Relaxed structures from a DFT study of these cases:
- a 2-atom Ag cluster on θ-TaN(0001), with a full layer of NH in the places of the next N
- a single Ag adatom on θ-TaN(0001), with a full layer of NH in the places of the next N
- a 3-atom Ag cluster on θ-TaN(0001), with a full layer of NH in the places of the next N
- a 4-atom Ag cluster on θ-TaN(0001), with a full layer of NH in the places of the next N
- a 5-atom Ag cluster on θ-TaN(0001), with a full layer of NH in the places of the next N
- a 6-atom Ag cluster on θ-TaN(0001), with a full layer of NH in the places of the next N

They can include metastable forms and reference structures, such as a clean host or a free molecule. Learned potentials proposed many of the starting structures, and made any amorphous part.

A slab (Ag3H12N48Ta48, net moment 0.1 μB), relaxed in r2SCAN+rVV10 with the first 36 atoms held:
111
Lattice="10.1499 0 0 -5.0749 8.79 0 0 0 29.4" pbc="T T F"
Ta 0 0 2
Ta 5.075 0 2
Ta 2.537 1.465 2
Ta 7.612 1.465 2
Ta 0 2.93 2
Ta 5.075 2.93 2
Ta -2.538 4.395 2
Ta 2.537 4.395 2
Ta 0 5.86 2
Ta 5.075 5.86 2
Ta -2.538 7.325 2
Ta 2.537 7.325 2
N 3.383 0 3.44
N 8.458 0 3.44
N 0.846 1.465 3.44
N 5.921 1.465 3.44
N -1.692 2.93 3.44
N 3.383 2.93 3.44
N 0.846 4.395 3.44
N 5.921 4.395 3.44
N -1.692 5.86 3.44
N 3.383 5.86 3.44
N -4.229 7.325 3.44
N 0.846 7.325 3.44
Ta 0 0 4.88
Ta 5.075 0 4.88
Ta 2.537 1.465 4.88
Ta 7.612 1.465 4.88
Ta 0 2.93 4.88
Ta 5.075 2.93 4.88
Ta -2.538 4.395 4.88
Ta 2.537 4.395 4.88
Ta 0 5.86 4.88
Ta 5.075 5.86 4.88
Ta -2.538 7.325 4.88
Ta 2.537 7.325 4.88
N 3.383 0 6.315
N 8.459 -0.001 6.315
N 0.846 1.464 6.315
N 5.92 1.465 6.314
N -1.692 2.93 6.313
N 3.383 2.93 6.316
N 0.846 4.396 6.314
N 5.92 4.395 6.315
N -1.692 5.861 6.315
N 3.383 5.86 6.315
N -4.229 7.325 6.315
N 0.846 7.325 6.314
Ta 0.001 -0.001 7.77
Ta 5.074 0 7.769
Ta 2.538 1.464 7.771
Ta 7.612 1.465 7.766
Ta 0.001 2.93 7.767
Ta 5.074 2.931 7.77
Ta -2.538 4.396 7.766
Ta 2.538 4.395 7.771
Ta 0 5.861 7.768
Ta 5.074 5.86 7.772
Ta -2.538 7.326 7.771
Ta 2.538 7.324 7.769
N 8.458 0.002 9.167
N 0.842 1.468 9.173
N 5.919 1.46 9.17
N -1.684 2.93 9.164
N 3.383 2.93 9.175
N 0.842 4.39 9.171
N 5.917 4.399 9.173
N -1.691 5.86 9.169
N 3.388 5.859 9.175
N 0.842 7.331 9.171
N 5.917 7.32 9.177
N -1.687 8.789 9.175
Ta 5.073 0.002 10.641
Ta 2.544 1.476 10.642
Ta 7.622 1.457 10.63
Ta 0.003 2.929 10.634
Ta 5.059 2.929 10.643
Ta -2.531 4.41 10.629
Ta 2.544 4.383 10.645
Ta -0.014 5.861 10.639
Ta 5.072 5.856 10.648
Ta -2.532 7.311 10.645
Ta 2.545 7.338 10.635
Ta 5.058 8.789 10.643
N 8.447 2.937 11.834
N 3.372 0 11.866
N 0.851 1.456 11.863
N 5.929 1.475 11.856
N 3.381 2.927 11.869
N 0.847 4.407 11.862
N 5.931 4.384 11.865
N -1.69 5.857 11.863
N 3.369 5.863 11.868
N -4.225 7.333 11.869
N 0.856 7.32 11.857
N 3.38 8.787 11.857
H 8.384 0.028 12.876
H 5.992 1.45 12.875
H 0.82 1.466 12.876
H 3.392 2.93 12.881
H -1.694 2.975 12.863
H 0.805 4.403 12.882
H 5.988 4.351 12.877
H -1.681 5.795 12.88
H 3.333 5.89 12.88
H 0.878 7.325 12.881
H -4.222 7.355 12.882
H -1.694 8.784 12.88
Ag -0.909 4.242 14.885
Ag 1.555 8.504 14.891
Ag 7.936 1.971 14.966

A slab (Ag3H12N48Ta48), relaxed in RPBE with the first 36 atoms held:
111
Lattice="10.1499 0 0 -5.0749 8.79 0 0 0 29.4" pbc="T T F"
Ta 0 0 2
Ta 5.075 0 2
Ta 2.537 1.465 2
Ta 7.612 1.465 2
Ta 0 2.93 2
Ta 5.075 2.93 2
Ta -2.538 4.395 2
Ta 2.537 4.395 2
Ta 0 5.86 2
Ta 5.075 5.86 2
Ta -2.538 7.325 2
Ta 2.537 7.325 2
N 3.383 0 3.44
N 8.458 0 3.44
N 0.846 1.465 3.44
N 5.921 1.465 3.44
N -1.692 2.93 3.44
N 3.383 2.93 3.44
N 0.846 4.395 3.44
N 5.921 4.395 3.44
N -1.692 5.86 3.44
N 3.383 5.86 3.44
N -4.229 7.325 3.44
N 0.846 7.325 3.44
Ta 0 0 4.88
Ta 5.075 0 4.88
Ta 2.537 1.465 4.88
Ta 7.612 1.465 4.88
Ta 0 2.93 4.88
Ta 5.075 2.93 4.88
Ta -2.538 4.395 4.88
Ta 2.537 4.395 4.88
Ta 0 5.86 4.88
Ta 5.075 5.86 4.88
Ta -2.538 7.325 4.88
Ta 2.537 7.325 4.88
N 3.383 0 6.335
N 8.459 -0.001 6.335
N 0.846 1.464 6.336
N 5.92 1.465 6.335
N -1.691 2.93 6.335
N 3.383 2.93 6.336
N 0.846 4.395 6.336
N 5.92 4.395 6.335
N -1.692 5.861 6.335
N 3.383 5.86 6.336
N -4.229 7.325 6.336
N 0.846 7.325 6.335
Ta 0 -0.001 7.815
Ta 5.075 0 7.813
Ta 2.537 1.465 7.815
Ta 7.613 1.464 7.813
Ta 0.001 2.929 7.814
Ta 5.074 2.93 7.814
Ta -2.538 4.395 7.813
Ta 2.538 4.394 7.815
Ta 0 5.86 7.814
Ta 5.075 5.86 7.815
Ta -2.538 7.325 7.814
Ta 2.538 7.324 7.814
N 3.384 -0.001 9.238
N 8.457 0 9.24
N 0.844 1.464 9.24
N 5.923 1.465 9.237
N -1.691 2.93 9.238
N 3.383 2.929 9.24
N 0.845 4.395 9.241
N 5.921 4.393 9.237
N -1.691 5.86 9.238
N 3.382 5.859 9.24
N -4.229 7.324 9.241
N 0.846 7.325 9.239
Ta 5.076 0.001 10.721
Ta 2.537 1.463 10.727
Ta 7.614 1.466 10.723
Ta 0 2.929 10.726
Ta 5.075 2.929 10.725
Ta -2.537 4.396 10.719
Ta 2.537 4.393 10.728
Ta 0.001 5.861 10.727
Ta 5.074 5.857 10.728
Ta -2.537 7.326 10.729
Ta 2.538 7.324 10.726
Ta 5.074 8.788 10.729
N 3.386 0.002 11.978
N 8.457 -0.001 11.979
N 0.846 1.464 11.98
N 5.921 1.465 11.972
N -1.691 2.933 11.973
N 3.383 2.927 11.98
N 0.845 4.395 11.981
N 5.924 4.396 11.976
N -1.691 5.86 11.976
N 3.384 5.859 11.98
N 0.848 7.329 11.977
N 5.92 7.322 11.982
H 3.414 0.002 12.996
H 8.43 0.017 12.997
H 5.932 1.447 12.994
H 0.839 1.47 12.998
H 3.398 2.925 12.998
H 8.436 2.956 12.994
H 0.827 4.402 12.999
H 5.958 4.381 12.994
H -1.697 5.828 12.997
H 3.385 5.862 12.998
H -4.22 7.315 13
H 0.841 7.357 12.997
Ag 7.045 2.317 15.852
Ag -1.796 4.686 15.892
Ag 0.591 8.78 15.896

A slab (Ag3H12N48Ta48, net moment 2 μB), relaxed in r2SCAN+rVV10 with the first 36 atoms held:
111
Lattice="10.1499 0 0 -5.0749 8.79 0 0 0 29.4" pbc="T T F"
Ta 0 0 2
Ta 5.075 0 2
Ta 2.537 1.465 2
Ta 7.612 1.465 2
Ta 0 2.93 2
Ta 5.075 2.93 2
Ta -2.538 4.395 2
Ta 2.537 4.395 2
Ta 0 5.86 2
Ta 5.075 5.86 2
Ta -2.538 7.325 2
Ta 2.537 7.325 2
N 3.383 0 3.44
N 8.458 0 3.44
N 0.846 1.465 3.44
N 5.921 1.465 3.44
N -1.692 2.93 3.44
N 3.383 2.93 3.44
N 0.846 4.395 3.44
N 5.921 4.395 3.44
N -1.692 5.86 3.44
N 3.383 5.86 3.44
N -4.229 7.325 3.44
N 0.846 7.325 3.44
Ta 0 0 4.88
Ta 5.075 0 4.88
Ta 2.537 1.465 4.88
Ta 7.612 1.465 4.88
Ta 0 2.93 4.88
Ta 5.075 2.93 4.88
Ta -2.538 4.395 4.88
Ta 2.537 4.395 4.88
Ta 0 5.86 4.88
Ta 5.075 5.86 4.88
Ta -2.538 7.325 4.88
Ta 2.537 7.325 4.88
N 3.384 0.001 6.311
N 0.845 1.464 6.314
N 5.921 1.466 6.314
N 3.383 2.931 6.314
N 8.457 2.93 6.314
N 0.845 4.394 6.313
N 5.92 4.396 6.316
N -1.692 5.859 6.313
N 3.383 5.862 6.317
N 0.849 7.325 6.315
N 5.92 7.325 6.314
N 3.382 8.788 6.318
Ta 5.078 0 7.767
Ta 2.535 1.464 7.766
Ta 7.612 1.462 7.769
Ta -0.003 2.927 7.768
Ta 5.071 2.932 7.769
Ta -2.538 4.397 7.766
Ta 2.535 4.397 7.768
Ta 0.004 5.861 7.766
Ta 5.074 5.863 7.775
Ta -2.536 7.326 7.763
Ta 2.539 7.324 7.782
Ta 5.074 8.787 7.774
N 0.84 1.456 9.177
N 5.916 1.467 9.171
N 3.379 2.929 9.171
N 8.455 2.932 9.171
N 0.84 4.391 9.168
N 5.915 4.407 9.181
N -1.689 5.862 9.167
N 3.383 5.868 9.195
N -4.22 7.324 9.176
N 0.857 7.326 9.182
N -1.686 8.789 9.168
N 3.382 8.782 9.193
Ta 5.082 0.006 10.63
Ta 2.529 1.459 10.633
Ta 7.606 1.452 10.625
Ta -0.005 2.926 10.639
Ta 5.054 2.93 10.639
Ta -2.529 4.419 10.633
Ta 2.51 4.392 10.624
Ta 0.006 5.855 10.628
Ta -2.513 7.33 10.619
Ta 5.095 5.878 10.656
Ta 2.537 7.321 10.698
Ta -5.058 8.776 10.653
N 3.389 0.008 11.874
N 8.473 0.058 11.894
N 0.843 1.475 11.878
N 5.92 1.487 11.862
N 3.382 2.932 11.863
N 8.439 2.929 11.861
N 0.833 4.387 11.868
N 5.928 4.372 11.871
N 3.399 5.788 11.892
N -1.686 5.863 11.874
N 0.767 7.328 11.955
N 5.913 7.325 11.974
H -3.44 7.334 12.629
H 0.17 7.312 12.785
H 3.405 0.069 12.887
H 8.53 0.361 12.861
H 0.857 1.488 12.891
H 5.937 1.503 12.876
H 3.398 2.927 12.876
H 8.414 2.938 12.874
H 5.947 4.342 12.883
H 0.845 4.387 12.882
H 3.461 5.495 12.862
H -1.687 5.783 12.885
Ag 2.144 7.321 13.774
Ag 4.824 7.309 13.915
Ag 3.36 7.3 16.095

A slab (Ag3H12N48Ta48), relaxed in RPBE with the first 36 atoms held:
111
Lattice="10.1499 0 0 -5.0749 8.79 0 0 0 29.4" pbc="T T F"
Ta 0 0 2
Ta 5.075 0 2
Ta 2.537 1.465 2
Ta 7.612 1.465 2
Ta 0 2.93 2
Ta 5.075 2.93 2
Ta -2.538 4.395 2
Ta 2.537 4.395 2
Ta 0 5.86 2
Ta 5.075 5.86 2
Ta -2.538 7.325 2
Ta 2.537 7.325 2
N 3.383 0 3.44
N 8.458 0 3.44
N 0.846 1.465 3.44
N 5.921 1.465 3.44
N -1.692 2.93 3.44
N 3.383 2.93 3.44
N 0.846 4.395 3.44
N 5.921 4.395 3.44
N -1.692 5.86 3.44
N 3.383 5.86 3.44
N -4.229 7.325 3.44
N 0.846 7.325 3.44
Ta 0 0 4.88
Ta 5.075 0 4.88
Ta 2.537 1.465 4.88
Ta 7.612 1.465 4.88
Ta 0 2.93 4.88
Ta 5.075 2.93 4.88
Ta -2.538 4.395 4.88
Ta 2.537 4.395 4.88
Ta 0 5.86 4.88
Ta 5.075 5.86 4.88
Ta -2.538 7.325 4.88
Ta 2.537 7.325 4.88
N 3.384 0 6.334
N 0.845 1.464 6.335
N 5.921 1.465 6.335
N -1.692 2.93 6.334
N 3.383 2.93 6.334
N 0.846 4.395 6.335
N 5.92 4.396 6.335
N -1.691 5.86 6.334
N 3.383 5.862 6.338
N -4.23 7.325 6.336
N 0.848 7.325 6.337
N 3.383 8.788 6.338
Ta 2.536 1.464 7.81
Ta 7.612 1.464 7.813
Ta -0.002 2.928 7.812
Ta 5.073 2.932 7.812
Ta -2.539 4.396 7.81
Ta 2.537 4.396 7.813
Ta 0.003 5.861 7.813
Ta 5.073 5.862 7.819
Ta -2.537 7.325 7.809
Ta 2.539 7.325 7.828
Ta 0.003 8.789 7.813
Ta 5.073 8.788 7.819
N 0.841 1.457 9.243
N 5.917 1.467 9.235
N 3.379 2.928 9.235
N 8.454 2.932 9.235
N 0.842 4.393 9.235
N 5.916 4.404 9.243
N -1.689 5.864 9.236
N -4.221 7.325 9.242
N 0.858 7.325 9.25
N -1.689 8.786 9.236
N 3.383 5.869 9.259
N 3.383 8.781 9.26
Ta 5.081 0.007 10.72
Ta 2.536 1.458 10.72
Ta 7.601 1.468 10.712
Ta -0.005 2.924 10.723
Ta 5.07 2.936 10.723
Ta -2.539 4.402 10.72
Ta 2.526 4.392 10.711
Ta 0.006 5.853 10.72
Ta 5.088 5.87 10.743
Ta -2.521 7.325 10.713
Ta -5.062 8.78 10.743
Ta 2.537 7.325 10.793
N 3.387 0.003 11.988
N 8.469 0.061 12
N 0.85 1.477 11.985
N 5.913 1.476 11.976
N -1.694 2.932 11.976
N 3.381 2.929 11.976
N 0.838 4.384 11.976
N 5.925 4.383 11.985
N 3.394 5.799 11.999
N -1.688 5.857 11.988
N 0.777 7.325 12.069
N 5.88 7.326 12.111
H -3.438 7.328 12.733
H 0.213 7.322 12.928
H 3.402 0.062 13.005
H 8.55 0.29 12.99
H 0.864 1.494 13.003
H 5.919 1.48 12.994
H -1.697 2.94 12.994
H 3.377 2.922 12.994
H 0.846 4.381 12.994
H 5.938 4.366 13.003
H 3.473 5.567 12.989
H -1.674 5.798 13.005
Ag 2.14 7.324 14.065
Ag 4.918 7.317 14.231
Ag 3.378 7.291 16.466

A slab (Ag4H12N48Ta48), relaxed in PBEsol with the first 36 atoms held:
112
Lattice="10.1499 0 0 -5.0749 8.79 0 0 0 29.4" pbc="T T F"
Ta 0 0 2
Ta 5.075 0 2
Ta 2.537 1.465 2
Ta 7.612 1.465 2
Ta 0 2.93 2
Ta 5.075 2.93 2
Ta -2.538 4.395 2
Ta 2.537 4.395 2
Ta 0 5.86 2
Ta 5.075 5.86 2
Ta -2.538 7.325 2
Ta 2.537 7.325 2
N 3.383 0 3.44
N 8.458 0 3.44
N 0.846 1.465 3.44
N 5.921 1.465 3.44
N -1.692 2.93 3.44
N 3.383 2.93 3.44
N 0.846 4.395 3.44
N 5.921 4.395 3.44
N -1.692 5.86 3.44
N 3.383 5.86 3.44
N -4.229 7.325 3.44
N 0.846 7.325 3.44
Ta 0 0 4.88
Ta 5.075 0 4.88
Ta 2.537 1.465 4.88
Ta 7.612 1.465 4.88
Ta 0 2.93 4.88
Ta 5.075 2.93 4.88
Ta -2.538 4.395 4.88
Ta 2.537 4.395 4.88
Ta 0 5.86 4.88
Ta 5.075 5.86 4.88
Ta -2.538 7.325 4.88
Ta 2.537 7.325 4.88
N 3.382 0 6.308
N 0.845 1.464 6.309
N 5.921 1.466 6.306
N -1.691 2.93 6.307
N 3.382 2.93 6.308
N 0.846 4.395 6.309
N 5.92 4.396 6.308
N -1.691 5.861 6.308
N 3.383 5.86 6.309
N -4.23 7.325 6.309
N 0.847 7.324 6.308
N 3.384 8.789 6.308
Ta -0.001 0 7.76
Ta 5.075 0 7.754
Ta 2.537 1.465 7.758
Ta 7.613 1.465 7.756
Ta 0.001 2.929 7.759
Ta 5.074 2.931 7.756
Ta -2.538 4.395 7.756
Ta 2.537 4.395 7.76
Ta 0.001 5.859 7.759
Ta 5.074 5.861 7.759
Ta -2.539 7.325 7.759
Ta 2.538 7.324 7.758
N 3.383 0 9.153
N 8.457 0.001 9.156
N 0.844 1.465 9.158
N 5.921 1.466 9.151
N -1.692 2.931 9.153
N 3.385 2.93 9.155
N 0.845 4.396 9.16
N 5.922 4.396 9.153
N -1.691 5.861 9.156
N 3.383 5.859 9.158
N -4.228 7.324 9.16
N 0.846 7.325 9.154
Ta -0.001 0 10.622
Ta 2.539 1.465 10.617
Ta 7.614 1.467 10.608
Ta 0.003 2.928 10.616
Ta 5.075 2.933 10.609
Ta -2.538 4.394 10.606
Ta 2.537 4.395 10.622
Ta 0 5.861 10.619
Ta 5.071 5.86 10.617
Ta -2.538 7.325 10.619
Ta 2.535 7.327 10.619
Ta -0.002 8.789 10.598
N 3.385 0.003 11.838
N 0.847 1.462 11.846
N 5.92 1.462 11.816
N -1.688 2.931 11.831
N 3.379 2.925 11.848
N 0.843 4.394 11.847
N 5.922 4.399 11.833
N -1.692 5.859 11.841
N 3.381 5.859 11.846
N 0.846 7.329 11.838
N 5.92 7.322 11.847
N 3.382 8.786 11.848
H 5.881 1.391 12.846
H 3.443 0.034 12.866
H 0.847 1.467 12.867
H 3.388 2.892 12.878
H 8.415 2.964 12.863
H 0.814 4.4 12.868
H 5.982 4.377 12.865
H -1.711 5.83 12.866
H 3.384 5.858 12.868
H -4.215 7.308 12.868
H 0.84 7.388 12.866
H 3.35 8.784 12.878
Ag 5.162 2.772 14.822
Ag 5.065 0.09 14.93
Ag 7.403 1.414 14.855
Ag 7.492 4.094 14.982

A slab (Ag4H12N48Ta48), relaxed in PBEsol with the first 36 atoms held:
112
Lattice="10.1499 0 0 -5.0749 8.79 0 0 0 29.4" pbc="T T F"
Ta 0 0 2
Ta 5.075 0 2
Ta 2.537 1.465 2
Ta 7.612 1.465 2
Ta 0 2.93 2
Ta 5.075 2.93 2
Ta -2.538 4.395 2
Ta 2.537 4.395 2
Ta 0 5.86 2
Ta 5.075 5.86 2
Ta -2.538 7.325 2
Ta 2.537 7.325 2
N 3.383 0 3.44
N 8.458 0 3.44
N 0.846 1.465 3.44
N 5.921 1.465 3.44
N -1.692 2.93 3.44
N 3.383 2.93 3.44
N 0.846 4.395 3.44
N 5.921 4.395 3.44
N -1.692 5.86 3.44
N 3.383 5.86 3.44
N -4.229 7.325 3.44
N 0.846 7.325 3.44
Ta 0 0 4.88
Ta 5.075 0 4.88
Ta 2.537 1.465 4.88
Ta 7.612 1.465 4.88
Ta 0 2.93 4.88
Ta 5.075 2.93 4.88
Ta -2.538 4.395 4.88
Ta 2.537 4.395 4.88
Ta 0 5.86 4.88
Ta 5.075 5.86 4.88
Ta -2.538 7.325 4.88
Ta 2.537 7.325 4.88
N 3.382 0 6.308
N 8.46 0 6.308
N 0.846 1.466 6.309
N 5.921 1.464 6.307
N -1.691 2.931 6.308
N 3.382 2.93 6.308
N 0.845 4.395 6.309
N 5.921 4.396 6.308
N -1.693 5.861 6.309
N 3.384 5.859 6.308
N -4.229 7.325 6.309
N 0.845 7.324 6.308
Ta 0.001 0.001 7.759
Ta 2.537 1.465 7.758
Ta 7.613 1.465 7.756
Ta 0 2.93 7.76
Ta 5.075 2.93 7.754
Ta -2.537 4.395 7.758
Ta 2.536 4.395 7.759
Ta -0.002 5.859 7.759
Ta 5.075 5.861 7.759
Ta -2.538 7.325 7.76
Ta 2.537 7.325 7.756
Ta -0.001 8.789 7.756
N 3.385 0.001 9.156
N 0.845 1.466 9.158
N 5.921 1.465 9.151
N 3.384 2.931 9.154
N 8.457 2.929 9.156
N 0.847 4.396 9.16
N 5.92 4.395 9.154
N -1.692 5.861 9.158
N 3.384 5.859 9.156
N 0.846 7.324 9.153
N 5.919 7.324 9.16
N 3.383 8.789 9.153
Ta 0.003 0.003 10.616
Ta 2.54 1.466 10.619
Ta 7.614 1.463 10.61
Ta -0.001 2.93 10.621
Ta 5.074 2.931 10.599
Ta 2.538 4.395 10.619
Ta 7.61 4.393 10.619
Ta -0.005 5.859 10.616
Ta 5.075 5.859 10.619
Ta -2.538 7.325 10.621
Ta 2.536 7.326 10.606
Ta 0 8.787 10.61
N 3.379 0.003 11.849
N 0.847 1.468 11.846
N 5.92 1.466 11.818
N -1.693 2.935 11.849
N 3.385 2.928 11.838
N 0.845 4.398 11.847
N 5.921 4.392 11.839
N -1.695 5.861 11.846
N 3.382 5.862 11.842
N 0.845 7.319 11.833
N 5.918 7.327 11.847
N 3.388 8.788 11.832
H 5.879 1.54 12.847
H 3.385 0.037 12.879
H 0.844 1.465 12.868
H 3.439 2.905 12.866
H 8.427 2.946 12.879
H 5.915 4.334 12.866
H 0.862 4.414 12.868
H -1.69 5.862 12.868
H 3.365 5.893 12.867
H 0.909 7.333 12.863
H 5.896 7.321 12.868
H 3.345 8.742 12.862
Ag 5.176 0.132 14.811
Ag 7.443 1.453 14.826
Ag 5.133 2.814 14.956
Ag 2.409 7.564 14.989

A slab (Ag4H12N48Ta48), relaxed in PBEsol with the first 36 atoms held:
112
Lattice="10.1499 0 0 -5.0749 8.79 0 0 0 29.4" pbc="T T F"
Ta 0 0 2
Ta 5.075 0 2
Ta 2.537 1.465 2
Ta 7.612 1.465 2
Ta 0 2.93 2
Ta 5.075 2.93 2
Ta -2.538 4.395 2
Ta 2.537 4.395 2
Ta 0 5.86 2
Ta 5.075 5.86 2
Ta -2.538 7.325 2
Ta 2.537 7.325 2
N 3.383 0 3.44
N 8.458 0 3.44
N 0.846 1.465 3.44
N 5.921 1.465 3.44
N -1.692 2.93 3.44
N 3.383 2.93 3.44
N 0.846 4.395 3.44
N 5.921 4.395 3.44
N -1.692 5.86 3.44
N 3.383 5.86 3.44
N -4.229 7.325 3.44
N 0.846 7.325 3.44
Ta 0 0 4.88
Ta 5.075 0 4.88
Ta 2.537 1.465 4.88
Ta 7.612 1.465 4.88
Ta 0 2.93 4.88
Ta 5.075 2.93 4.88
Ta -2.538 4.395 4.88
Ta 2.537 4.395 4.88
Ta 0 5.86 4.88
Ta 5.075 5.86 4.88
Ta -2.538 7.325 4.88
Ta 2.537 7.325 4.88
N 3.383 0.001 6.308
N 8.458 -0.001 6.308
N 0.845 1.464 6.309
N 5.92 1.466 6.308
N -1.691 2.93 6.308
N 3.382 2.931 6.31
N 0.847 4.395 6.31
N 5.921 4.395 6.308
N -1.691 5.86 6.308
N 3.382 5.859 6.31
N 0.846 7.326 6.308
N 5.92 7.325 6.308
Ta 5.074 0.003 7.757
Ta 2.535 1.467 7.758
Ta 7.612 1.465 7.757
Ta 0.003 2.929 7.758
Ta 5.073 2.933 7.757
Ta -2.534 4.396 7.757
Ta 2.537 4.395 7.767
Ta 0.003 5.86 7.757
Ta 5.074 5.859 7.757
Ta -2.538 7.325 7.757
Ta 2.536 7.324 7.757
Ta 5.074 8.788 7.757
N 3.382 0.003 9.157
N 0.842 1.46 9.152
N 5.919 1.469 9.155
N -1.689 2.93 9.157
N 3.378 2.936 9.168
N 0.854 4.394 9.168
N 5.928 4.395 9.152
N -1.688 5.861 9.155
N 3.38 5.854 9.168
N 0.842 7.331 9.152
N 5.921 7.321 9.155
N 3.379 8.789 9.155
Ta 5.072 0.012 10.619
Ta 2.522 1.464 10.611
Ta 7.611 1.465 10.613
Ta 0.007 2.916 10.611
Ta 5.077 2.945 10.604
Ta -2.526 4.399 10.619
Ta 5.082 5.849 10.606
Ta 0.011 5.87 10.604
Ta -2.537 7.324 10.613
Ta 2.524 7.326 10.606
Ta 5.066 8.775 10.616
Ta 2.538 4.396 10.66
N 0.834 1.445 11.841
N 5.92 1.472 11.842
N 8.457 2.929 11.843
N 5.931 4.393 11.839
N -1.686 5.863 11.842
N 0.839 7.333 11.839
N 5.92 7.322 11.843
N -1.692 8.789 11.843
N 3.381 8.788 11.843
N 3.408 2.877 11.856
N 0.787 4.39 11.857
N 3.414 5.913 11.881
H 3.621 6.271 12.824
H 8.435 0.021 12.863
H 0.841 1.456 12.862
H 5.909 1.489 12.866
H 3.586 2.662 12.852
H 8.442 2.932 12.864
H 0.513 4.436 12.852
H 5.881 4.359 12.867
H -1.666 5.862 12.865
H -4.2 7.316 12.863
H 0.834 7.273 12.866
H -1.682 8.778 12.864
Ag 2.623 4.543 13.75
Ag 4.667 3.36 15.12
Ag 0.588 5.712 15.139
Ag 2.534 4.364 16.339

A slab (Ag4H12N48Ta48), relaxed in PBEsol with the first 36 atoms held:
112
Lattice="10.1499 0 0 -5.0749 8.79 0 0 0 29.4" pbc="T T F"
Ta 0 0 2
Ta 5.075 0 2
Ta 2.537 1.465 2
Ta 7.612 1.465 2
Ta 0 2.93 2
Ta 5.075 2.93 2
Ta -2.538 4.395 2
Ta 2.537 4.395 2
Ta 0 5.86 2
Ta 5.075 5.86 2
Ta -2.538 7.325 2
Ta 2.537 7.325 2
N 3.383 0 3.44
N 8.458 0 3.44
N 0.846 1.465 3.44
N 5.921 1.465 3.44
N -1.692 2.93 3.44
N 3.383 2.93 3.44
N 0.846 4.395 3.44
N 5.921 4.395 3.44
N -1.692 5.86 3.44
N 3.383 5.86 3.44
N -4.229 7.325 3.44
N 0.846 7.325 3.44
Ta 0 0 4.88
Ta 5.075 0 4.88
Ta 2.537 1.465 4.88
Ta 7.612 1.465 4.88
Ta 0 2.93 4.88
Ta 5.075 2.93 4.88
Ta -2.538 4.395 4.88
Ta 2.537 4.395 4.88
Ta 0 5.86 4.88
Ta 5.075 5.86 4.88
Ta -2.538 7.325 4.88
Ta 2.537 7.325 4.88
N 3.384 0.001 6.307
N 0.845 1.464 6.308
N 5.921 1.467 6.309
N -1.692 2.929 6.308
N 3.383 2.931 6.308
N 0.846 4.394 6.308
N 5.92 4.396 6.308
N -1.691 5.859 6.307
N 3.382 5.862 6.31
N 0.848 7.325 6.309
N 5.92 7.325 6.308
N 3.382 8.789 6.31
Ta 5.078 0.001 7.756
Ta 2.537 1.466 7.755
Ta 7.611 1.463 7.759
Ta -0.001 2.927 7.757
Ta 5.074 2.933 7.757
Ta -2.538 4.394 7.755
Ta 2.536 4.397 7.759
Ta 0.003 5.859 7.756
Ta 5.073 5.862 7.758
Ta -2.536 7.325 7.753
Ta 2.537 7.325 7.768
Ta 5.073 8.788 7.758
N 3.387 0 9.15
N 0.846 1.46 9.154
N 5.918 1.471 9.153
N 3.381 2.933 9.155
N 8.456 2.928 9.155
N 0.843 4.389 9.153
N 5.921 4.4 9.155
N -1.688 5.86 9.15
N 3.378 5.869 9.172
N -4.223 7.325 9.152
N 0.852 7.325 9.168
N 3.378 8.782 9.172
Ta 5.082 0.013 10.603
Ta 2.539 1.464 10.61
Ta 7.602 1.465 10.612
Ta -0.004 2.917 10.616
Ta 5.071 2.943 10.617
Ta -2.536 4.395 10.61
Ta 2.527 4.395 10.611
Ta 0.007 5.846 10.604
Ta 5.076 5.871 10.61
Ta -2.527 7.325 10.605
Ta 5.077 8.779 10.61
Ta 2.532 7.325 10.667
N 3.383 -0.001 11.829
N 0.848 1.459 11.841
N 5.913 1.478 11.84
N -1.692 2.93 11.842
N 3.382 2.93 11.842
N 0.838 4.38 11.839
N 5.924 4.402 11.841
N -1.692 5.86 11.829
N -4.216 7.325 11.837
N 8.484 0.05 11.88
N 3.408 5.811 11.878
N 0.768 7.325 11.87
H 0.348 7.32 12.82
H 8.668 0.323 12.854
H 5.891 1.432 12.861
H 0.884 1.451 12.862
H 3.371 2.893 12.862
H -1.701 2.968 12.862
H 0.822 4.414 12.861
H 5.96 4.414 12.862
H 3.574 5.554 12.86
H -1.693 5.925 12.86
H -4.165 7.326 12.862
H -1.691 8.722 12.86
Ag 2.446 7.351 13.668
Ag -2.156 7.328 14.937
Ag 0.383 7.357 15.385
Ag 2.923 7.35 16.209
